Relaxed structures from a DFT study of CH3F adsorbed on Mo/N-terminated β-Mo2N(001)

They can include metastable forms and reference structures, such as a clean host or a free molecule. Learned potentials proposed many of the starting structures, and made any amorphous part.

A slab (CFH3Mo72N36), relaxed in rev-vdW-DF2 with the first 72 atoms held:
113
Lattice="12.0037 0 0 -3.0009 9.0027 0 0 0 27.5" pbc="T T F"
Mo 1.511 1.5 6
Mo 7.512 1.5 6
Mo -1.49 4.501 6
Mo 4.511 4.501 6
Mo 1.51 7.502 6
Mo 7.512 7.502 6
N 0.01 0 6.094
N 6.012 0 6.094
N 3.011 3.001 6.094
N 9.013 3.001 6.094
N 0.01 6.002 6.094
N 6.012 6.002 6.094
Mo 4.511 1.5 6.189
Mo 10.513 1.5 6.189
Mo 1.511 4.501 6.189
Mo 7.512 4.501 6.189
Mo -1.49 7.502 6.189
Mo 4.511 7.502 6.189
Mo 3.011 0 7.997
Mo 9.013 0 7.997
Mo 0.01 3.001 7.997
Mo 6.012 3.001 7.997
Mo 3.011 6.002 7.997
Mo 9.013 6.002 7.997
N 1.511 1.5 8.091
N 7.512 1.5 8.091
N -1.49 4.501 8.091
N 4.511 4.501 8.091
N 1.51 7.502 8.091
N 7.512 7.502 8.091
Mo 0.01 0 8.185
Mo 6.012 0 8.185
Mo 3.011 3.001 8.185
Mo 9.013 3.001 8.185
Mo 0.01 6.002 8.185
Mo 6.012 6.002 8.185
Mo 4.511 1.5 9.993
Mo 10.513 1.5 9.993
Mo 1.511 4.501 9.993
Mo 7.512 4.501 9.993
Mo -1.49 7.502 9.993
Mo 4.511 7.502 9.993
N 3.011 0 10.088
N 9.013 0 10.088
N 0.01 3.001 10.088
N 6.012 3.001 10.088
N 3.011 6.002 10.088
N 9.013 6.002 10.088
Mo 1.511 1.5 10.182
Mo 7.512 1.5 10.182
Mo -1.49 4.501 10.182
Mo 4.511 4.501 10.182
Mo 1.51 7.502 10.182
Mo 7.512 7.502 10.182
Mo 0.01 0 11.99
Mo 6.012 0 11.99
Mo 3.011 3.001 11.99
Mo 9.013 3.001 11.99
Mo 0.01 6.002 11.99
Mo 6.012 6.002 11.99
N 4.511 1.5 12.084
N 10.513 1.5 12.084
N 1.511 4.501 12.084
N 7.512 4.501 12.084
N -1.49 7.502 12.084
N 4.511 7.502 12.084
Mo 3.011 0 12.178
Mo 9.013 0 12.178
Mo 0.01 3.001 12.178
Mo 6.012 3.001 12.178
Mo 3.011 6.002 12.178
Mo 9.013 6.002 12.178
N 0.01 6.002 14.044
N 6.011 0 14.062
N 3.008 3.003 14.062
N 9.012 3.001 14.061
N 6.012 6.002 14.061
N -2.99 9.002 14.063
Mo 1.508 1.502 14.161
Mo 7.512 1.501 14.164
Mo -1.484 4.508 14.153
Mo 4.509 4.501 14.16
Mo 1.504 7.496 14.157
Mo 7.515 7.503 14.161
Mo 4.512 1.501 14.263
Mo 10.515 1.503 14.265
Mo 1.507 4.505 14.273
Mo 7.515 4.504 14.263
Mo -1.489 7.495 14.272
Mo 4.508 7.5 14.263
Mo 3.017 0.015 15.973
Mo 0.003 2.988 15.976
Mo 6.009 3.004 15.981
Mo 3.026 6.011 15.977
Mo 9.001 5.994 15.978
Mo 6.014 8.999 15.981
Mo 6.023 0.013 16.061
Mo 3.015 3 16.059
Mo 9.002 2.988 16.059
Mo 0.008 6.001 16.081
Mo 6.011 6.002 16.059
Mo -2.99 9 16.061
N 1.51 1.502 16.328
N 7.512 1.5 16.333
N -1.497 4.494 16.297
N 4.512 4.502 16.326
N 1.516 7.507 16.304
N 7.512 7.501 16.326
F -0.011 5.939 18.427
H -0.513 7.846 18.965
H 1.247 7.425 19.061
C 0.224 7.084 19.253
H 0.085 6.748 20.287

A slab (CFH3Mo72N36), relaxed in rev-vdW-DF2 with the first 72 atoms held:
113
Lattice="12.0037 0 0 -3.0009 9.0027 0 0 0 27.5" pbc="T T F"
Mo 1.511 1.5 6
Mo 7.512 1.5 6
Mo -1.49 4.501 6
Mo 4.511 4.501 6
Mo 1.51 7.502 6
Mo 7.512 7.502 6
N 0.01 0 6.094
N 6.012 0 6.094
N 3.011 3.001 6.094
N 9.013 3.001 6.094
N 0.01 6.002 6.094
N 6.012 6.002 6.094
Mo 4.511 1.5 6.189
Mo 10.513 1.5 6.189
Mo 1.511 4.501 6.189
Mo 7.512 4.501 6.189
Mo -1.49 7.502 6.189
Mo 4.511 7.502 6.189
Mo 3.011 0 7.997
Mo 9.013 0 7.997
Mo 0.01 3.001 7.997
Mo 6.012 3.001 7.997
Mo 3.011 6.002 7.997
Mo 9.013 6.002 7.997
N 1.511 1.5 8.091
N 7.512 1.5 8.091
N -1.49 4.501 8.091
N 4.511 4.501 8.091
N 1.51 7.502 8.091
N 7.512 7.502 8.091
Mo 0.01 0 8.185
Mo 6.012 0 8.185
Mo 3.011 3.001 8.185
Mo 9.013 3.001 8.185
Mo 0.01 6.002 8.185
Mo 6.012 6.002 8.185
Mo 4.511 1.5 9.993
Mo 10.513 1.5 9.993
Mo 1.511 4.501 9.993
Mo 7.512 4.501 9.993
Mo -1.49 7.502 9.993
Mo 4.511 7.502 9.993
N 3.011 0 10.088
N 9.013 0 10.088
N 0.01 3.001 10.088
N 6.012 3.001 10.088
N 3.011 6.002 10.088
N 9.013 6.002 10.088
Mo 1.511 1.5 10.182
Mo 7.512 1.5 10.182
Mo -1.49 4.501 10.182
Mo 4.511 4.501 10.182
Mo 1.51 7.502 10.182
Mo 7.512 7.502 10.182
Mo 0.01 0 11.99
Mo 6.012 0 11.99
Mo 3.011 3.001 11.99
Mo 9.013 3.001 11.99
Mo 0.01 6.002 11.99
Mo 6.012 6.002 11.99
N 4.511 1.5 12.084
N 10.513 1.5 12.084
N 1.511 4.501 12.084
N 7.512 4.501 12.084
N -1.49 7.502 12.084
N 4.511 7.502 12.084
Mo 3.011 0 12.178
Mo 9.013 0 12.178
Mo 0.01 3.001 12.178
Mo 6.012 3.001 12.178
Mo 3.011 6.002 12.178
Mo 9.013 6.002 12.178
N 6.012 0 14.044
N 0.01 0 14.061
N 3.012 3 14.063
N 9.012 3.001 14.062
N 0.01 6.002 14.061
N 6.009 6.004 14.062
Mo 1.513 1.501 14.161
Mo 7.505 1.494 14.157
Mo -1.491 4.501 14.164
Mo 4.509 4.503 14.161
Mo 1.516 7.509 14.153
Mo 7.51 7.502 14.16
Mo 4.512 1.494 14.272
Mo 10.51 1.498 14.263
Mo 1.512 4.504 14.265
Mo 7.513 4.502 14.263
Mo -1.488 7.505 14.263
Mo 4.508 7.506 14.273
Mo 9.027 0.009 15.977
Mo 0.012 2.997 15.981
Mo 6.018 3.016 15.973
Mo 3.004 5.989 15.976
Mo 9.01 6.005 15.981
Mo -0.002 8.995 15.978
Mo 0.009 0 16.059
Mo 6.009 0 16.081
Mo 3.012 2.998 16.061
Mo 9.023 3.014 16.061
Mo -0.001 5.989 16.059
Mo 6.016 6.001 16.059
N 1.51 1.499 16.326
N 7.517 1.505 16.304
N -1.49 4.501 16.333
N 4.511 4.503 16.328
N 1.503 7.495 16.297
N 7.513 7.502 16.326
F 2.986 8.943 18.427
H 5.467 1.847 18.953
H 7.229 1.436 19.071
C 6.205 1.09 19.253
H 6.057 0.757 20.285

A slab (CFH3Mo72N36), relaxed in rev-vdW-DF2 with the first 72 atoms held:
113
Lattice="12.0037 0 0 -3.0009 9.0027 0 0 0 27.5" pbc="T T F"
Mo 1.511 1.5 6
Mo 7.512 1.5 6
Mo -1.49 4.501 6
Mo 4.511 4.501 6
Mo 1.51 7.502 6
Mo 7.512 7.502 6
N 0.01 0 6.094
N 6.012 0 6.094
N 3.011 3.001 6.094
N 9.013 3.001 6.094
N 0.01 6.002 6.094
N 6.012 6.002 6.094
Mo 4.511 1.5 6.189
Mo 10.513 1.5 6.189
Mo 1.511 4.501 6.189
Mo 7.512 4.501 6.189
Mo -1.49 7.502 6.189
Mo 4.511 7.502 6.189
Mo 3.011 0 7.997
Mo 9.013 0 7.997
Mo 0.01 3.001 7.997
Mo 6.012 3.001 7.997
Mo 3.011 6.002 7.997
Mo 9.013 6.002 7.997
N 1.511 1.5 8.091
N 7.512 1.5 8.091
N -1.49 4.501 8.091
N 4.511 4.501 8.091
N 1.51 7.502 8.091
N 7.512 7.502 8.091
Mo 0.01 0 8.185
Mo 6.012 0 8.185
Mo 3.011 3.001 8.185
Mo 9.013 3.001 8.185
Mo 0.01 6.002 8.185
Mo 6.012 6.002 8.185
Mo 4.511 1.5 9.993
Mo 10.513 1.5 9.993
Mo 1.511 4.501 9.993
Mo 7.512 4.501 9.993
Mo -1.49 7.502 9.993
Mo 4.511 7.502 9.993
N 3.011 0 10.088
N 9.013 0 10.088
N 0.01 3.001 10.088
N 6.012 3.001 10.088
N 3.011 6.002 10.088
N 9.013 6.002 10.088
Mo 1.511 1.5 10.182
Mo 7.512 1.5 10.182
Mo -1.49 4.501 10.182
Mo 4.511 4.501 10.182
Mo 1.51 7.502 10.182
Mo 7.512 7.502 10.182
Mo 0.01 0 11.99
Mo 6.012 0 11.99
Mo 3.011 3.001 11.99
Mo 9.013 3.001 11.99
Mo 0.01 6.002 11.99
Mo 6.012 6.002 11.99
N 4.511 1.5 12.084
N 10.513 1.5 12.084
N 1.511 4.501 12.084
N 7.512 4.501 12.084
N -1.49 7.502 12.084
N 4.511 7.502 12.084
Mo 3.011 0 12.178
Mo 9.013 0 12.178
Mo 0.01 3.001 12.178
Mo 6.012 3.001 12.178
Mo 3.011 6.002 12.178
Mo 9.013 6.002 12.178
N 3.011 3.001 14.044
N 0.01 0 14.062
N 6.01 0.001 14.063
N 9.012 3.001 14.061
N 0.012 6 14.062
N 6.012 6.002 14.061
Mo 1.517 1.506 14.157
Mo 7.51 1.5 14.161
Mo -1.488 4.502 14.16
Mo 4.505 4.495 14.153
Mo 1.513 7.5 14.16
Mo 7.513 7.502 14.164
Mo 4.51 1.507 14.272
Mo 10.516 1.503 14.263
Mo 1.514 4.497 14.273
Mo 7.509 4.499 14.263
Mo -1.491 7.502 14.263
Mo 4.509 7.5 14.265
Mo 9.011 0.004 15.981
Mo -0.005 2.992 15.976
Mo 6.023 3.009 15.978
Mo 3.018 6.015 15.976
Mo 9.015 5.998 15.981
Mo 0.004 8.988 15.973
Mo 6.011 0.003 16.061
Mo 3.013 3.001 16.081
Mo 9.014 3.001 16.059
Mo 0.006 6.003 16.059
Mo 6.022 6.015 16.059
Mo 9.002 8.99 16.061
N 1.505 1.496 16.304
N 7.512 1.502 16.326
N -1.491 4.501 16.326
N 4.518 4.508 16.297
N 1.511 7.5 16.328
N 7.512 7.502 16.333
F 3.033 3.065 18.427
H 3.51 1.153 18.971
H 1.755 1.595 19.061
C 2.782 1.925 19.256
H 2.921 2.262 20.288

A slab (CFH3Mo72N36), relaxed in rev-vdW-DF2 with the first 72 atoms held:
113
Lattice="12.0037 0 0 -3.0009 9.0027 0 0 0 27.5" pbc="T T F"
Mo 1.511 1.5 6
Mo 7.512 1.5 6
Mo -1.49 4.501 6
Mo 4.511 4.501 6
Mo 1.51 7.502 6
Mo 7.512 7.502 6
N 0.01 0 6.094
N 6.012 0 6.094
N 3.011 3.001 6.094
N 9.013 3.001 6.094
N 0.01 6.002 6.094
N 6.012 6.002 6.094
Mo 4.511 1.5 6.189
Mo 10.513 1.5 6.189
Mo 1.511 4.501 6.189
Mo 7.512 4.501 6.189
Mo -1.49 7.502 6.189
Mo 4.511 7.502 6.189
Mo 3.011 0 7.997
Mo 9.013 0 7.997
Mo 0.01 3.001 7.997
Mo 6.012 3.001 7.997
Mo 3.011 6.002 7.997
Mo 9.013 6.002 7.997
N 1.511 1.5 8.091
N 7.512 1.5 8.091
N -1.49 4.501 8.091
N 4.511 4.501 8.091
N 1.51 7.502 8.091
N 7.512 7.502 8.091
Mo 0.01 0 8.185
Mo 6.012 0 8.185
Mo 3.011 3.001 8.185
Mo 9.013 3.001 8.185
Mo 0.01 6.002 8.185
Mo 6.012 6.002 8.185
Mo 4.511 1.5 9.993
Mo 10.513 1.5 9.993
Mo 1.511 4.501 9.993
Mo 7.512 4.501 9.993
Mo -1.49 7.502 9.993
Mo 4.511 7.502 9.993
N 3.011 0 10.088
N 9.013 0 10.088
N 0.01 3.001 10.088
N 6.012 3.001 10.088
N 3.011 6.002 10.088
N 9.013 6.002 10.088
Mo 1.511 1.5 10.182
Mo 7.512 1.5 10.182
Mo -1.49 4.501 10.182
Mo 4.511 4.501 10.182
Mo 1.51 7.502 10.182
Mo 7.512 7.502 10.182
Mo 0.01 0 11.99
Mo 6.012 0 11.99
Mo 3.011 3.001 11.99
Mo 9.013 3.001 11.99
Mo 0.01 6.002 11.99
Mo 6.012 6.002 11.99
N 4.511 1.5 12.084
N 10.513 1.5 12.084
N 1.511 4.501 12.084
N 7.512 4.501 12.084
N -1.49 7.502 12.084
N 4.511 7.502 12.084
Mo 3.011 0 12.178
Mo 9.013 0 12.178
Mo 0.01 3.001 12.178
Mo 6.012 3.001 12.178
Mo 3.011 6.002 12.178
Mo 9.013 6.002 12.178
N 0.01 6.002 14.044
N 6.011 0 14.062
N 3.009 3.003 14.062
N 9.012 3.001 14.061
N 6.012 6.002 14.061
N -2.989 9.002 14.063
Mo 1.508 1.502 14.16
Mo 7.512 1.5 14.164
Mo -1.484 4.508 14.153
Mo 4.51 4.501 14.159
Mo 1.504 7.496 14.157
Mo 7.515 7.503 14.162
Mo 4.512 1.501 14.263
Mo 10.515 1.503 14.265
Mo 1.507 4.505 14.273
Mo 7.515 4.504 14.263
Mo -1.489 7.495 14.272
Mo 4.508 7.5 14.263
Mo 3.017 0.015 15.973
Mo 0.003 2.988 15.976
Mo 6.009 3.004 15.981
Mo 3.026 6.011 15.976
Mo 9.001 5.994 15.978
Mo 6.014 8.998 15.981
Mo 6.023 0.013 16.061
Mo 3.015 3 16.059
Mo 9.002 2.988 16.059
Mo 0.008 6.001 16.081
Mo 6.011 6.002 16.059
Mo -2.99 9 16.061
N 1.51 1.502 16.328
N 7.513 1.5 16.333
N -1.497 4.494 16.298
N 4.512 4.501 16.325
N 1.516 7.507 16.303
N 7.512 7.501 16.326
F -0.013 5.936 18.427
H -0.434 7.861 18.974
H 1.307 7.366 19.067
C 0.27 7.067 19.258
H 0.118 6.733 20.29

A slab (CFH3Mo72N36), relaxed in rev-vdW-DF2 with the first 72 atoms held:
113
Lattice="12.0037 0 0 -3.0009 9.0027 0 0 0 27.5" pbc="T T F"
Mo 1.511 1.5 6
Mo 7.512 1.5 6
Mo -1.49 4.501 6
Mo 4.511 4.501 6
Mo 1.51 7.502 6
Mo 7.512 7.502 6
N 0.01 0 6.094
N 6.012 0 6.094
N 3.011 3.001 6.094
N 9.013 3.001 6.094
N 0.01 6.002 6.094
N 6.012 6.002 6.094
Mo 4.511 1.5 6.189
Mo 10.513 1.5 6.189
Mo 1.511 4.501 6.189
Mo 7.512 4.501 6.189
Mo -1.49 7.502 6.189
Mo 4.511 7.502 6.189
Mo 3.011 0 7.997
Mo 9.013 0 7.997
Mo 0.01 3.001 7.997
Mo 6.012 3.001 7.997
Mo 3.011 6.002 7.997
Mo 9.013 6.002 7.997
N 1.511 1.5 8.091
N 7.512 1.5 8.091
N -1.49 4.501 8.091
N 4.511 4.501 8.091
N 1.51 7.502 8.091
N 7.512 7.502 8.091
Mo 0.01 0 8.185
Mo 6.012 0 8.185
Mo 3.011 3.001 8.185
Mo 9.013 3.001 8.185
Mo 0.01 6.002 8.185
Mo 6.012 6.002 8.185
Mo 4.511 1.5 9.993
Mo 10.513 1.5 9.993
Mo 1.511 4.501 9.993
Mo 7.512 4.501 9.993
Mo -1.49 7.502 9.993
Mo 4.511 7.502 9.993
N 3.011 0 10.088
N 9.013 0 10.088
N 0.01 3.001 10.088
N 6.012 3.001 10.088
N 3.011 6.002 10.088
N 9.013 6.002 10.088
Mo 1.511 1.5 10.182
Mo 7.512 1.5 10.182
Mo -1.49 4.501 10.182
Mo 4.511 4.501 10.182
Mo 1.51 7.502 10.182
Mo 7.512 7.502 10.182
Mo 0.01 0 11.99
Mo 6.012 0 11.99
Mo 3.011 3.001 11.99
Mo 9.013 3.001 11.99
Mo 0.01 6.002 11.99
Mo 6.012 6.002 11.99
N 4.511 1.5 12.084
N 10.513 1.5 12.084
N 1.511 4.501 12.084
N 7.512 4.501 12.084
N -1.49 7.502 12.084
N 4.511 7.502 12.084
Mo 3.011 0 12.178
Mo 9.013 0 12.178
Mo 0.01 3.001 12.178
Mo 6.012 3.001 12.178
Mo 3.011 6.002 12.178
Mo 9.013 6.002 12.178
N 6.012 6.002 14.044
N 0.01 0 14.062
N 3.011 3.001 14.061
N 9.01 3.003 14.062
N 0.01 6.002 14.061
N 3.012 9.002 14.063
Mo 1.51 1.501 14.164
Mo 7.51 1.502 14.161
Mo -1.493 4.501 14.16
Mo 4.517 4.508 14.153
Mo 1.513 7.503 14.162
Mo 7.506 7.496 14.157
Mo 4.513 1.503 14.265
Mo 10.514 1.501 14.263
Mo 1.513 4.504 14.263
Mo 7.509 4.505 14.273
Mo -1.493 7.5 14.263
Mo 4.513 7.495 14.272
Mo 9.019 0.015 15.973
Mo 0.008 3.004 15.981
Mo 6.005 2.988 15.976
Mo 2.999 5.993 15.978
Mo 9.028 6.011 15.977
Mo 0.012 8.998 15.981
Mo 0.021 0.013 16.061
Mo 3 2.987 16.059
Mo 9.017 3 16.059
Mo 0.009 6.002 16.059
Mo 6.01 6.001 16.081
Mo 3.012 8.999 16.061
N 1.511 1.5 16.333
N 7.512 1.502 16.328
N -1.49 4.501 16.326
N 4.505 4.494 16.298
N 1.51 7.501 16.326
N 7.517 7.507 16.303
F 5.991 5.943 18.427
H 5.498 7.853 18.963
H 7.257 7.425 19.055
C 6.233 7.088 19.251
H 6.096 6.754 20.285
